Relaxed surfaces of TiInS2 (P63/mmc)

Miller indices refer to the conventional cell with roughly a = 3.4 Å, c = 17.3 Å. A slab's termination, or an adsorbate's site, needn't be the most stable one. Unless it was free, the lattice is the bulk crystal's, which may come from another functional.

A (0001) slab (4 In, 8 S and 4 Ti atoms), relaxed in r2SCAN:
16
Lattice="3.3899 0 0 0 5.8714 0 0 0 31.8604" pbc="T T F"
In 1.695 3.3 8.139
S 0 2.182 10.192
S 1.695 5.127 10.178
Ti 0 0.214 11.636
Ti 1.695 3.179 11.669
S 1.695 1.198 13.065
S 0 4.15 13.092
In 1.695 1.208 15.905
In 0 4.144 15.955
S 1.695 1.214 18.769
S 0 4.134 18.795
Ti 0 0.243 20.191
Ti 1.695 3.149 20.224
S 0 2.191 21.682
S 1.695 5.118 21.669
In 0 0.364 23.721

A (0001) slab (2 In, 4 S and 2 Ti atoms), relaxed in r2SCAN with the first 3 atoms held:
8
Lattice="3.3899 0 0 -1.6949 2.9357 0 0 0 29.0016" pbc="T T F"
In 0 1.957 13.071
S 0 1.957 15.93
Ti 0 0 17.362
S 1.695 0.979 7.387
Ti 0 0 8.778
S 0 1.957 10.235
S 1.695 0.979 18.811
In 1.695 0.979 21.501
